Relaxed point defects in ZnSnF4 (C2/c)

Each is one defect in a periodic cell, named by the atoms that it adds and removes. Nearby atoms may have rearranged, and its site needn't be the most stable one. Unless it was free, the lattice is the bulk crystal's, which may come from another functional.

One F vacancy (F39Sn10Zn10, charge +1), loosely relaxed in r2SCAN:
59
Lattice="6.2321 -7.486 0.0003 -7.9222 -2.4953 5.1393 -4.542 -7.486 -5.1398" pbc="T T T"
F -2.496 -7.674 -4.062
Sn 1.111 -13.832 -3.978
F -1.229 -15.258 -3.394
F -1.14 -10.474 -3.381
F 2.054 -12.155 -2.77
F -4.12 -9.494 -2.717
Zn -2.13 -8.967 -2.668
Zn -2.293 -13.705 -2.599
Zn 3.931 -11.251 -2.584
F -0.371 -12.928 -2.408
F -6.604 -10.296 -2.373
F -0.341 -7.937 -2.408
F -3.291 -12.117 -1.802
F 2.917 -9.716 -1.751
Sn -5.765 -13.668 -1.291
Sn 0.51 -11.234 -1.329
Sn 0.437 -6.207 -1.308
Sn -5.922 -8.627 -1.235
F -2.092 -14.7 -0.848
F -2.101 -9.626 -0.829
F 4.147 -7.153 -0.793
F -2.183 -4.78 -0.836
F -8.371 -12.108 -0.728
F -5.048 -15.407 -0.198
F -5.018 -10.351 -0.171
F 1.203 -7.903 -0.183
F -4.966 -5.429 -0.169
F 1.254 -2.818 -0.106
Zn -3.107 -11.208 -0.014
Zn 3.103 -8.757 0.004
F -7.473 -14.604 0.104
Zn -9.385 -8.721 0.054
F -1.272 -7.094 0.089
F -1.214 -12.077 0.164
F -7.447 -9.562 0.169
F -1.217 -2.083 0.165
Zn -3.086 -6.125 0.255
F -4.003 -7.79 0.699
F 2.071 -5.303 0.749
F -4.125 -12.765 0.804
F -4.149 -2.801 0.862
Sn -0.444 -8.783 1.241
Sn -6.577 -11.302 1.251
Sn -6.708 -6.27 1.294
Sn -0.352 -3.722 1.345
F -2.914 -10.293 1.769
F -9.123 -7.758 1.776
F -2.877 -5.231 1.956
F 0.351 -7.058 2.349
F -5.83 -9.585 2.375
F -5.884 -4.583 2.409
Zn -3.945 -8.732 2.527
F -2.066 -7.848 2.692
Zn -3.984 -3.678 2.654
F -8.298 -5.411 2.77
F -4.974 -7.162 3.274
F -5.069 -2.204 3.47
Sn -7.532 -3.685 3.814
Zn -4.811 -6.266 5.053

One F vacancy (F39Sn10Zn10, charge -1), loosely relaxed in r2SCAN:
59
Lattice="6.2321 -7.486 0.0003 -7.9222 -2.4953 5.1393 -4.542 -7.486 -5.1398" pbc="T T T"
Sn 1.253 -13.796 -3.85
F -1.26 -15.266 -3.41
F -1.237 -10.148 -3.442
F 2.168 -12.108 -2.866
F -4.18 -9.6 -2.723
Zn -2.243 -13.728 -2.569
Zn -2.331 -8.701 -2.536
F -0.275 -12.97 -2.368
F -6.565 -10.398 -2.397
F -0.425 -7.871 -2.386
F -3.251 -12.18 -1.77
F -3.432 -7.149 -1.759
F 2.964 -9.7 -1.749
Sn -5.758 -13.71 -1.341
Sn 0.292 -6.116 -1.341
Sn -5.745 -8.748 -1.169
Sn 0.774 -11.428 -0.99
F -2.101 -14.691 -0.816
F -8.252 -12.182 -0.771
F -2.163 -9.602 -0.755
F 4.11 -7.163 -0.841
F -2.129 -4.662 -0.809
F -4.992 -15.391 -0.245
F -4.997 -10.46 -0.174
F 1.167 -7.877 -0.231
F 1.219 -2.865 -0.165
Zn -3.651 -5.932 -0.074
Zn -9.339 -13.713 -0.005
Zn -3.08 -11.272 -0.002
Zn -9.328 -8.727 0.018
Zn 3.074 -8.684 -0.025
F -7.444 -14.582 0.15
F -1.279 -7.039 0.071
F -1.164 -12.062 0.22
F -7.46 -9.664 0.213
F -1.229 -2.074 0.183
F -4.07 -12.848 0.776
F -10.41 -10.236 0.848
F -4.16 -7.901 0.766
F 2.16 -5.265 0.817
F -4.088 -2.786 0.845
Sn -0.557 -8.738 1.098
Sn -6.325 -6.264 1.187
Sn -0.459 -3.783 1.242
Sn -6.802 -11.394 1.408
F -2.968 -5.27 1.74
F -2.93 -10.332 1.778
F -9.132 -7.886 1.846
F 0.34 -7.06 2.321
F -5.919 -9.583 2.396
F -5.817 -4.548 2.435
Zn -4.004 -8.762 2.547
Zn -10.12 -6.231 2.544
Zn -3.914 -3.711 2.638
F -2.098 -7.876 2.69
F -8.267 -5.396 2.793
F -4.97 -7.098 3.294
F -4.962 -2.22 3.428
Sn -7.511 -3.673 3.805

One Zn vacancy (F40Sn10Zn9, charge -2), loosely relaxed in r2SCAN:
59
Lattice="6.2321 -7.486 0.0003 -7.9222 -2.4953 5.1393 -4.542 -7.486 -5.1398" pbc="T T T"
Zn -1.379 -11.287 -5.125
F -2.753 -8.027 -4.392
Sn 1.511 -13.8 -3.835
F -1.261 -10.282 -3.4
F -1.313 -15.379 -3.273
F 2.151 -12.054 -2.731
F -4.221 -9.649 -2.717
Zn -2.344 -8.769 -2.601
Zn -2.207 -13.684 -2.541
F -0.323 -12.814 -2.428
F -6.69 -10.403 -2.413
F -0.456 -7.844 -2.434
F -3.234 -7.077 -1.862
F 2.944 -9.671 -1.76
F -3.29 -12.177 -1.737
Sn 0.482 -11.172 -1.262
Sn -6.046 -8.66 -1.314
Sn 0.366 -6.167 -1.339
Sn -5.666 -13.742 -1.176
F -1.793 -14.432 -0.753
F -8.354 -12.127 -0.77
F -2.147 -9.648 -0.844
F 4.072 -7.15 -0.785
F -2.071 -4.652 -0.738
F -4.977 -5.376 -0.254
F -5.095 -10.431 -0.205
F 1.218 -7.912 -0.185
F 1.211 -2.985 -0.201
F -4.986 -15.397 -0.083
Zn -3.163 -11.175 -0.008
Zn 3.138 -8.717 -0.004
Zn -3.135 -6.252 0.005
F -7.481 -9.559 0.069
F -7.371 -14.528 0.204
F -1.209 -11.994 0.196
F -1.216 -7.056 0.18
F -1.259 -2.106 0.249
F -4.161 -2.83 0.739
F -4.117 -12.83 0.766
F -4.074 -7.82 0.781
F 2.139 -5.327 0.841
Sn -6.808 -11.216 1.169
Sn -7.02 -6.405 1.22
Sn -0.365 -8.806 1.319
Sn -0.483 -3.79 1.255
F -3.012 -10.258 1.728
F -2.945 -5.299 1.758
F -8.916 -7.646 1.961
F -5.939 -9.545 2.338
F 0.451 -7.131 2.43
F -5.848 -4.688 2.467
Zn -4.011 -3.793 2.527
Zn -3.963 -8.735 2.564
Zn -10.138 -6.181 2.613
F -8.304 -5.286 2.669
F -1.987 -7.926 2.789
F -5.241 -2.337 3.178
F -4.91 -7.213 3.414
Sn -7.133 -3.579 3.927

One Zn vacancy (F40Sn10Zn9, charge -1, atomic moments summing to 0.8 μB), loosely relaxed in r2SCAN:
59
Lattice="6.2321 -7.486 0.0003 -7.9222 -2.4953 5.1393 -4.542 -7.486 -5.1398" pbc="T T T"
F -2.661 -8.023 -4.375
Sn 1.291 -13.76 -3.875
F -1.239 -10.25 -3.405
F -1.345 -15.36 -3.271
F 2.149 -12.075 -2.734
F -4.193 -9.696 -2.708
Zn -2.338 -8.768 -2.567
Zn -2.192 -13.705 -2.533
F -0.327 -12.777 -2.467
F -0.459 -7.81 -2.464
F -6.66 -10.435 -2.424
F -3.277 -7.14 -1.819
F -3.259 -12.222 -1.707
F 2.92 -9.71 -1.748
Sn 0.639 -11.139 -1.271
Sn -5.895 -8.721 -1.283
Sn 0.564 -6.193 -1.27
Sn -5.584 -13.714 -1.185
F -8.37 -12.163 -0.783
F -2.115 -9.612 -0.793
F 4.043 -7.14 -0.769
F -2.098 -4.689 -0.829
F -7.862 -6.815 -0.635
F -5.068 -10.445 -0.211
F 1.212 -7.948 -0.208
F -5.09 -5.435 -0.218
F 1.233 -2.944 -0.216
F -5.043 -15.414 -0.082
Zn -3.182 -11.155 -0.009
Zn 3.125 -8.735 0.014
Zn -3.172 -6.276 -0.025
Zn 3.119 -3.801 0.015
F -7.454 -9.538 0.061
F -7.44 -14.54 0.191
F -1.228 -11.908 0.244
F -1.252 -7.072 0.22
F -1.277 -2.106 0.254
F -4.154 -2.902 0.703
F -4.064 -12.865 0.759
F -4.196 -7.804 0.799
F 2.105 -5.354 0.829
Sn -6.954 -11.242 1.157
Sn -7.074 -6.192 1.218
Sn -0.518 -3.802 1.212
Sn -0.592 -8.795 1.287
F -2.967 -10.18 1.7
F -2.929 -5.324 1.704
F -8.675 -7.487 1.809
F -5.945 -9.566 2.367
F -5.844 -4.81 2.368
F 0.448 -7.16 2.509
Zn -3.974 -3.854 2.493
Zn -4.001 -8.733 2.578
Zn -10.116 -6.177 2.598
F -8.294 -5.23 2.616
F -2.046 -7.886 2.763
F -5.18 -2.502 3.284
F -5.064 -7.264 3.422
Sn -7.003 -3.458 4.034

One Sn vacancy (F40Sn9Zn10, charge -2), loosely relaxed in r2SCAN:
59
Lattice="6.2321 -7.486 0.0003 -7.9222 -2.4953 5.1393 -4.542 -7.486 -5.1398" pbc="T T T"
Zn -1.398 -11.256 -5.129
F -1.263 -10.302 -3.371
F -1.241 -15.376 -3.307
F -4.183 -9.569 -2.762
F 2.1 -12.018 -2.67
Zn -2.257 -13.73 -2.578
Zn 3.93 -11.244 -2.569
Zn -2.264 -8.718 -2.572
F -6.583 -10.386 -2.385
F -0.369 -7.854 -2.431
F -0.459 -12.931 -2.311
F -3.317 -12.101 -1.822
F 2.992 -9.635 -1.766
F -3.314 -7.266 -1.699
Sn 0.523 -11.289 -1.532
Sn -5.811 -8.543 -1.452
Sn 0.417 -6.171 -1.291
Sn -5.893 -13.81 -1.074
F 4.162 -7.255 -0.858
F -2.104 -14.652 -0.786
F -8.375 -12.09 -0.792
F -2.105 -9.654 -0.817
F -2.036 -4.72 -0.79
F -4.949 -15.431 -0.259
F -5.026 -10.315 -0.201
F 1.233 -7.886 -0.213
F -5.039 -5.387 -0.145
F 1.21 -2.93 -0.133
Zn -3.127 -11.197 -0.026
Zn -9.389 -8.74 0.012
Zn 3.138 -8.724 0.006
Zn -3.13 -6.241 -0.009
F -7.47 -14.478 0.099
F -7.463 -9.528 0.145
F -1.281 -12.064 0.234
F -1.194 -7.094 0.151
F -1.2 -2.115 0.24
F -4.133 -12.763 0.792
F -10.332 -10.382 0.759
F -4.16 -7.761 0.845
F 2.049 -5.319 0.79
F -4.122 -2.777 0.812
Sn -6.636 -11.212 1.185
Sn -0.369 -8.796 1.29
Sn -6.706 -6.209 1.288
Sn -0.402 -3.877 1.384
F -2.941 -10.257 1.733
F -2.957 -5.274 1.741
F -9.14 -7.79 1.78
F 0.438 -7.107 2.316
F -5.872 -9.556 2.366
F -5.882 -4.566 2.428
Zn -3.942 -8.725 2.585
Zn -3.973 -3.74 2.557
F -2.036 -7.897 2.708
F -8.324 -5.369 2.802
F -4.982 -2.166 3.339
F -5.015 -7.198 3.388
Sn -7.551 -3.658 4.019

One Sn vacancy (F40Sn9Zn10, charge -1, atomic moments summing to 0.9 μB), loosely relaxed in r2SCAN:
59
Lattice="6.2321 -7.486 0.0003 -7.9222 -2.4953 5.1393 -4.542 -7.486 -5.1398" pbc="T T T"
Zn -1.404 -11.256 -5.123
F -1.205 -10.323 -3.353
F -1.233 -15.368 -3.303
F -4.18 -9.574 -2.765
F 2.063 -12.001 -2.674
Zn -2.265 -13.727 -2.569
Zn 3.921 -11.251 -2.573
Zn -2.25 -8.717 -2.576
F -0.326 -7.883 -2.461
F -6.586 -10.376 -2.4
F -0.463 -12.906 -2.307
F -3.363 -12.123 -1.793
F 2.943 -9.658 -1.767
F -3.314 -7.282 -1.685
Sn 0.508 -11.299 -1.543
Sn -5.811 -8.52 -1.491
Sn 0.408 -6.176 -1.305
Sn -5.88 -13.84 -1.055
F 4.164 -7.28 -0.879
F -2.104 -14.66 -0.795
F -8.335 -12.091 -0.779
F -2.055 -9.676 -0.842
F -2.039 -4.727 -0.797
F -4.938 -15.402 -0.218
F -5.047 -10.331 -0.18
F 1.231 -7.869 -0.17
F -5.022 -5.325 -0.171
F 1.205 -2.935 -0.124
Zn -3.122 -11.189 -0.028
Zn -9.378 -8.748 0.01
Zn 3.138 -8.73 0.006
Zn -3.124 -6.238 0.002
F -7.454 -14.476 0.072
F -7.462 -9.558 0.142
F -1.184 -7.104 0.143
F -1.245 -12.035 0.194
F -1.213 -2.141 0.231
F -4.183 -12.769 0.77
F -10.308 -10.387 0.761
F 2.036 -5.31 0.819
F -4.162 -2.769 0.806
F -4.164 -7.727 0.871
Sn -6.631 -11.209 1.157
Sn -0.35 -8.793 1.279
Sn -6.708 -6.204 1.283
Sn -0.403 -3.877 1.38
F -2.918 -10.229 1.709
F -9.137 -7.791 1.781
F -2.928 -5.272 1.766
F -5.872 -9.602 2.349
F 0.375 -7.083 2.388
F -5.877 -4.572 2.439
Zn -3.946 -8.724 2.584
Zn -3.976 -3.738 2.56
F -2.017 -7.863 2.735
F -8.337 -5.354 2.771
F -5.003 -2.156 3.326
F -5.035 -7.225 3.415
Sn -7.56 -3.651 4.023

One interstitial F atom (F41Sn10Zn10, charge +1), loosely relaxed in r2SCAN:
61
Lattice="6.2321 -7.486 0.0003 -7.9222 -2.4953 5.1393 -4.542 -7.486 -5.1398" pbc="T T T"
Zn -1.5 -11.093 -5.102
Sn 1.074 -13.363 -4.136
F -4.739 -7.673 -3.662
F -1.274 -15.342 -3.452
F -1.236 -10.327 -3.295
F 2.131 -12.273 -2.799
F -0.26 -13.049 -2.657
Zn -2.227 -13.819 -2.605
F -4.058 -9.809 -2.614
Zn -2.213 -8.76 -2.558
F -6.61 -10.335 -2.505
Zn -2.249 -3.753 -2.546
F -0.303 -7.884 -2.328
F 2.852 -9.784 -1.683
F -3.306 -12.339 -1.644
F -3.263 -7.376 -1.584
Sn -5.413 -13.423 -1.335
Sn -5.458 -8.606 -1.341
Sn 0.603 -6.207 -1.175
Sn 0.573 -11.129 -1.077
F -2.06 -14.635 -0.778
F -2.136 -4.665 -0.773
F -8.361 -12.003 -0.694
F -2.011 -9.67 -0.685
F 4.52 -6.704 -0.481
F -4.942 -10.402 -0.163
F -5.031 -5.476 -0.223
F -5.196 -15.506 -0.143
F 1.253 -7.944 -0.12
F 1.153 -2.901 -0.134
Zn -9.241 -8.783 0.012
Zn -3.086 -11.204 0.079
Zn 3.036 -8.916 0.099
Zn -3.106 -6.238 0.058
F -1.316 -2.139 0.086
F -7.415 -14.157 0.211
F -1.197 -12.067 0.202
F -1.185 -7.039 0.243
F -7.343 -9.465 0.318
F -4.312 -2.999 0.747
F -4.162 -12.831 0.793
F -10.149 -10.363 0.794
F -4.184 -7.78 0.839
F 2.113 -5.323 0.81
Sn -0.614 -3.784 1.235
Sn -6.737 -11.224 1.291
Sn -0.65 -8.792 1.325
Sn -6.81 -6.367 1.287
F -9.148 -7.724 1.711
F -2.921 -5.241 1.783
F -2.95 -10.215 1.872
F 0.403 -7.118 2.471
F -5.867 -4.627 2.471
F -5.713 -9.617 2.618
Zn -3.921 -8.599 2.62
Zn -3.964 -3.748 2.638
F -2.045 -7.77 2.704
F -8.307 -5.349 2.718
F -4.97 -2.161 3.372
F -4.975 -7.144 3.481
Sn -7.347 -3.683 3.873

One interstitial F atom (F41Sn10Zn10, charge -1), loosely relaxed in r2SCAN:
61
Lattice="6.2321 -7.486 0.0003 -7.9222 -2.4953 5.1393 -4.542 -7.486 -5.1398" pbc="T T T"
Sn 1.786 -13.673 -3.777
F -1.196 -10.31 -3.38
F -1.209 -15.343 -3.257
F 1.838 -11.734 -2.793
F -4.133 -9.571 -2.787
Zn -2.213 -8.759 -2.566
Zn -2.23 -13.721 -2.522
Zn 3.924 -11.144 -2.527
F -6.538 -10.427 -2.429
F -0.352 -7.891 -2.376
F -0.429 -12.847 -2.246
F -3.288 -12.125 -1.795
F 2.988 -9.579 -1.751
F -3.315 -7.231 -1.76
Sn -5.948 -13.669 -1.375
Sn -5.875 -8.685 -1.376
Sn 0.293 -11.105 -1.289
Sn 0.432 -6.145 -1.294
F -2.016 -4.747 -0.881
F -8.281 -12.228 -0.849
F -2.132 -9.689 -0.818
F 4.163 -7.193 -0.813
F -2.127 -14.643 -0.73
F -5.063 -15.499 -0.541
F -4.842 -5.236 -0.303
F -4.998 -10.357 -0.17
F 1.256 -2.918 -0.176
F 1.259 -7.966 -0.135
F -7.389 -14.564 0.044
Zn -3.12 -11.241 0.002
F -7.443 -9.705 0.013
Zn -9.29 -8.733 0.049
Zn -3.078 -6.257 0.001
Zn 3.178 -8.704 0.057
F -1.245 -7.177 0.146
F -1.226 -12.034 0.21
F -1.18 -2.14 0.16
F -4.158 -12.753 0.823
F -10.324 -10.344 0.78
F -4.149 -7.783 0.804
F -4.065 -2.779 0.841
F 2.19 -5.281 0.862
Sn -6.466 -6.308 1.202
Sn -6.565 -11.282 1.281
Sn -0.284 -8.786 1.284
Sn -0.264 -3.836 1.275
F -10.325 -7.942 1.659
F -2.94 -10.338 1.797
F -7.959 -7.945 1.816
F -2.929 -5.324 1.773
F 0.421 -7.031 2.284
F -5.843 -9.576 2.389
F -5.843 -4.526 2.444
Zn -3.95 -8.759 2.565
F -2.123 -7.827 2.607
Zn -3.937 -3.719 2.579
F -8.294 -5.454 2.734
F -5.044 -7.198 3.34
F -4.907 -2.132 3.368
Sn -7.563 -3.723 3.776
Zn -4.749 -6.28 5.128

One interstitial Zn atom (F40Sn10Zn11, charge +2), loosely relaxed in r2SCAN:
61
Lattice="6.2321 -7.486 0.0003 -7.9222 -2.4953 5.1393 -4.542 -7.486 -5.1398" pbc="T T T"
Zn -1.377 -11.206 -5.054
Sn 1.256 -13.796 -3.821
F -1.268 -15.374 -3.276
F -1.187 -10.339 -3.281
F 2.049 -12.033 -2.808
F -4.168 -9.63 -2.721
Zn -2.304 -13.743 -2.644
Zn -2.252 -8.754 -2.606
F -0.427 -12.894 -2.463
Zn 3.831 -11.179 -2.417
F -6.62 -10.487 -2.4
F -0.341 -7.866 -2.439
F -3.305 -12.14 -1.852
F -3.262 -7.17 -1.899
F 2.914 -9.568 -1.785
Sn -5.91 -8.726 -1.41
Sn -5.811 -13.755 -1.265
Sn 0.305 -11.19 -1.33
Sn 0.457 -6.213 -1.24
F -2.179 -14.678 -0.803
F -8.32 -12.168 -0.784
F -2.074 -9.568 -0.806
F 4.151 -7.228 -0.69
F -2.099 -4.655 -0.727
F -4.955 -5.51 -0.393
F -5.017 -15.411 -0.159
F -5.041 -10.396 -0.189
Zn -2.999 -6.296 -0.185
Zn -3.151 -11.094 -0.132
F 1.241 -7.893 -0.149
F 1.24 -2.964 -0.131
F -1.278 -12.02 0.048
Zn -9.416 -8.868 0.01
F -7.49 -9.581 0.133
Zn 3.122 -8.807 0.063
F -7.448 -14.6 0.152
F -1.189 -7.07 0.184
F -1.202 -2.145 0.227
F -10.382 -10.424 0.738
F 2.102 -5.32 0.73
F -3.825 -12.887 0.785
F -4.111 -7.834 0.836
F -4.154 -2.843 0.834
Zn -8.148 -6.231 0.899
Sn -6.653 -11.248 1.287
Sn -0.343 -8.844 1.3
Sn -0.309 -3.854 1.309
Sn -5.589 -6.415 1.531
F -2.902 -10.396 1.737
F -9.184 -7.762 1.724
F -3.599 -5.529 1.709
F -5.816 -9.514 2.362
F 0.363 -7.091 2.401
F -5.851 -4.518 2.522
Zn -3.854 -8.966 2.651
F -2.07 -7.936 2.744
Zn -3.984 -3.638 2.655
F -8.379 -5.471 2.838
F -5.04 -2.083 3.316
F -4.841 -7.218 3.368
Sn -7.567 -3.758 3.899

One interstitial Sn atom (F40Sn11Zn10, charge +4), loosely relaxed in r2SCAN:
61
Lattice="6.2321 -7.486 0.0003 -7.9222 -2.4953 5.1393 -4.542 -7.486 -5.1398" pbc="T T T"
Zn -1.401 -11.164 -5.06
Sn 1.171 -13.734 -3.814
F -1.182 -10.332 -3.257
F -1.302 -15.345 -3.217
F 1.977 -11.946 -2.791
Zn -2.358 -13.705 -2.719
F -4.159 -9.623 -2.705
Zn -2.263 -8.708 -2.61
F -0.368 -7.842 -2.452
F -0.486 -12.847 -2.429
F -6.602 -10.449 -2.418
Zn 3.669 -11.046 -2.291
F -3.274 -7.129 -1.943
F -3.325 -12.144 -1.834
F 2.853 -9.395 -1.788
Sn 0.202 -11.032 -1.45
Sn -5.877 -8.662 -1.468
Sn -5.87 -13.778 -1.316
Sn 0.478 -6.214 -1.181
F -2.252 -14.624 -0.777
F -8.386 -12.116 -0.803
F -2.017 -9.567 -0.84
F -2.108 -4.582 -0.723
F 4.145 -7.182 -0.639
Zn -2.947 -6.264 -0.259
F -4.964 -5.532 -0.326
Zn -3.214 -10.998 -0.211
F -5.087 -10.355 -0.213
F 1.229 -2.949 -0.151
F -5.049 -15.406 -0.138
F 1.226 -7.883 -0.106
Zn -9.516 -8.936 -0.04
F -7.5 -14.561 0.148
F -1.362 -12.016 0.069
F -7.564 -9.502 0.099
Zn 3.103 -8.756 0.114
F -1.196 -7.053 0.193
F -1.195 -2.088 0.248
F -10.476 -10.491 0.684
F 2.094 -5.302 0.671
F -3.687 -12.983 0.846
F -4.15 -7.824 0.813
F -4.133 -2.828 0.826
Sn -8.039 -6.297 1.009
Sn -6.699 -11.151 1.238
Sn -0.382 -8.864 1.315
Sn -0.348 -3.854 1.313
Sn -5.357 -6.346 1.531
F -2.96 -10.431 1.67
F -9.195 -7.828 1.705
F -3.48 -5.515 1.72
F -5.843 -9.432 2.322
F 0.339 -7.099 2.414
F -5.821 -4.566 2.434
Zn -3.961 -3.575 2.645
Zn -3.874 -9.054 2.661
F -2.127 -7.974 2.746
F -8.44 -5.497 2.886
F -4.883 -7.173 3.317
F -5.128 -2.096 3.276
Sn -7.53 -3.672 4.057

One interstitial Sn atom (F40Sn11Zn10, charge +2), loosely relaxed in r2SCAN:
61
Lattice="6.2321 -7.486 0.0003 -7.9222 -2.4953 5.1393 -4.542 -7.486 -5.1398" pbc="T T T"
Zn -1.392 -11.122 -5.034
F -2.651 -7.94 -4.401
Sn 1.308 -13.791 -3.844
F -1.177 -15.355 -3.365
F -1.313 -10.267 -3.251
Zn -2.286 -13.763 -2.79
F 2.029 -12.09 -2.708
F -4.195 -9.6 -2.644
Zn -2.306 -8.639 -2.595
F -6.693 -10.397 -2.456
F -0.374 -7.796 -2.461
Zn -2.439 -3.747 -2.371
F -0.473 -12.93 -2.248
F -3.283 -7.029 -1.864
F 2.885 -9.596 -1.762
F -3.086 -12.291 -1.463
Sn -6.048 -8.674 -1.425
Sn -5.969 -13.687 -1.325
Sn 0.387 -11.148 -1.278
Sn 0.432 -6.162 -1.295
F -2.345 -15.056 -1.156
F -8.305 -12.123 -0.756
F -2.118 -9.268 -0.754
F 4.222 -7.217 -0.671
F -2.043 -4.602 -0.657
F -5.083 -15.427 -0.207
Zn -3.197 -10.739 -0.169
F -5.125 -10.378 -0.233
F 1.29 -7.801 -0.19
F 1.205 -2.955 -0.185
Zn -9.522 -9.007 -0.053
Zn -3.006 -6.239 -0.082
F -4.961 -5.423 -0.115
Zn 3.13 -8.79 0.019
F -1.124 -6.967 0.123
F -7.457 -14.529 0.246
F -7.552 -9.585 0.152
F -1.194 -2.114 0.208
F -1.174 -11.445 0.253
Sn -2.18 -13.514 0.442
F 2.105 -5.245 0.723
F -4.197 -2.818 0.783
F -4.175 -12.833 0.872
F -3.963 -7.828 0.862
Sn -6.663 -11.259 1.296
Sn -0.323 -8.75 1.26
Sn -0.391 -3.771 1.268
F -9.351 -7.776 1.627
Sn -5.716 -6.711 1.567
F -3.049 -10.426 1.755
F -3.085 -5.451 1.812
F 0.34 -6.964 2.301
F -5.786 -9.534 2.371
F -5.798 -4.775 2.482
Zn -3.996 -3.783 2.536
Zn -3.83 -8.929 2.705
F -2.033 -7.961 2.743
F -8.449 -5.493 2.803
F -5.181 -2.345 3.291
F -4.678 -7.177 3.42
Sn -7.529 -3.793 3.749

One interstitial Sn atom (F40Sn11Zn10, charge +3, atomic moments summing to 0.9 μB), loosely relaxed in r2SCAN:
61
Lattice="6.2321 -7.486 0.0003 -7.9222 -2.4953 5.1393 -4.542 -7.486 -5.1398" pbc="T T T"
Zn -1.397 -11.166 -5.04
Sn 1.178 -13.765 -3.822
F -1.202 -10.322 -3.253
F -1.288 -15.336 -3.243
F 1.976 -11.979 -2.784
Zn -2.363 -13.704 -2.717
F -4.188 -9.601 -2.68
Zn -2.259 -8.707 -2.6
F -0.352 -7.821 -2.457
F -0.482 -12.871 -2.415
F -6.633 -10.423 -2.39
Zn 3.685 -11.1 -2.313
F -3.279 -7.117 -1.954
F -3.343 -12.119 -1.856
F 2.847 -9.451 -1.781
Sn 0.274 -11.116 -1.367
Sn -5.894 -8.655 -1.425
Sn -5.874 -13.776 -1.312
Sn 0.515 -6.178 -1.227
F -2.422 -14.675 -0.875
F -8.381 -12.099 -0.771
F -2.064 -9.501 -0.811
F 4.176 -7.208 -0.656
F -2.112 -4.576 -0.683
F -4.929 -5.467 -0.331
F -5.098 -15.435 -0.171
Zn -3.205 -10.988 -0.213
F -5.091 -10.346 -0.203
Zn -2.944 -6.271 -0.25
F 1.218 -2.968 -0.151
F 1.259 -7.851 -0.15
F -1.357 -11.961 0.01
Zn -9.552 -8.945 -0.032
F -7.579 -9.49 0.128
Zn 3.117 -8.764 0.099
F -1.144 -7.023 0.131
F -7.473 -14.542 0.203
F -1.199 -2.084 0.273
F -10.467 -10.509 0.696
F 2.075 -5.306 0.679
F -3.774 -12.919 0.808
F -3.937 -7.847 0.78
F -4.146 -2.815 0.828
Sn -8.109 -6.321 0.946
Sn -6.72 -11.174 1.251
Sn -0.38 -8.838 1.268
Sn -0.364 -3.832 1.323
Sn -5.306 -6.417 1.587
F -2.927 -10.445 1.686
F -9.411 -7.82 1.731
F -3.422 -5.477 1.756
F -5.806 -9.455 2.318
F 0.311 -7.06 2.343
F -5.844 -4.556 2.473
Zn -3.833 -9.045 2.648
Zn -3.989 -3.592 2.647
F -2.07 -7.988 2.741
F -8.495 -5.454 2.913
F -5.14 -2.094 3.267
F -4.706 -7.24 3.426
Sn -7.534 -3.716 3.973

F in place of one Zn atom (F41Sn10Zn9, charge -1), loosely relaxed in r2SCAN:
60
Lattice="6.2321 -7.486 0.0003 -7.9222 -2.4953 5.1393 -4.542 -7.486 -5.1398" pbc="T T T"
Zn -1.426 -11.285 -5.078
F -2.826 -8.014 -4.343
Sn 1.554 -13.859 -3.775
F -1.249 -10.187 -3.409
F -7.347 -8.127 -2.89
F 2.011 -12.037 -2.686
F -4.544 -9.25 -2.631
Zn -2.369 -8.702 -2.584
F -0.424 -7.816 -2.465
Zn -2.331 -13.559 -2.444
F -6.778 -10.713 -2.366
F -0.5 -12.758 -2.349
F 2.76 -9.646 -1.857
F -3.192 -6.957 -1.925
F -3.415 -12.003 -1.795
Sn -6.182 -9.041 -1.503
Sn 0.791 -6.071 -1.256
Sn 0.329 -11.183 -1.176
Sn -5.709 -13.749 -1.065
F -2.255 -9.575 -0.869
F -5.708 -7.289 -0.893
F -8.467 -12.197 -0.841
F -2.243 -14.331 -0.661
F 4.038 -7.233 -0.722
F -2.155 -4.588 -0.729
F -5.143 -10.233 -0.241
F 1.316 -7.833 -0.169
F 1.194 -3.057 -0.185
F -7.535 -9.437 -0.062
Zn 3.112 -8.815 -0.087
F -4.882 -5.131 -0.078
F -5.001 -15.381 0.015
Zn -3.222 -11.139 -0.029
Zn -3.259 -6.338 -0.042
F -7.428 -14.485 0.196
F -1.319 -12.01 0.175
F -1.25 -6.982 0.253
F -1.406 -2.253 0.312
F -4.331 -12.72 0.704
F 2.14 -5.436 0.834
F -4.143 -2.737 0.837
F -3.94 -7.849 0.947
Sn -0.854 -4.173 0.97
Sn -7.367 -6.591 1.151
Sn -6.986 -11.248 1.299
Sn -0.481 -8.726 1.308
F -3.001 -10.325 1.73
F -2.889 -5.292 1.678
F -9.203 -7.611 1.827
F -5.909 -9.601 2.368
F 0.474 -7.141 2.423
Zn -4.227 -3.958 2.435
Zn -4.092 -13.639 2.536
F -5.99 -4.826 2.485
Zn -3.884 -8.816 2.634
F -8.486 -5.341 2.658
F -1.955 -8.016 2.886
F -5.373 -2.463 3.202
F -5.058 -7.429 3.534
Sn -7.2 -3.697 3.901
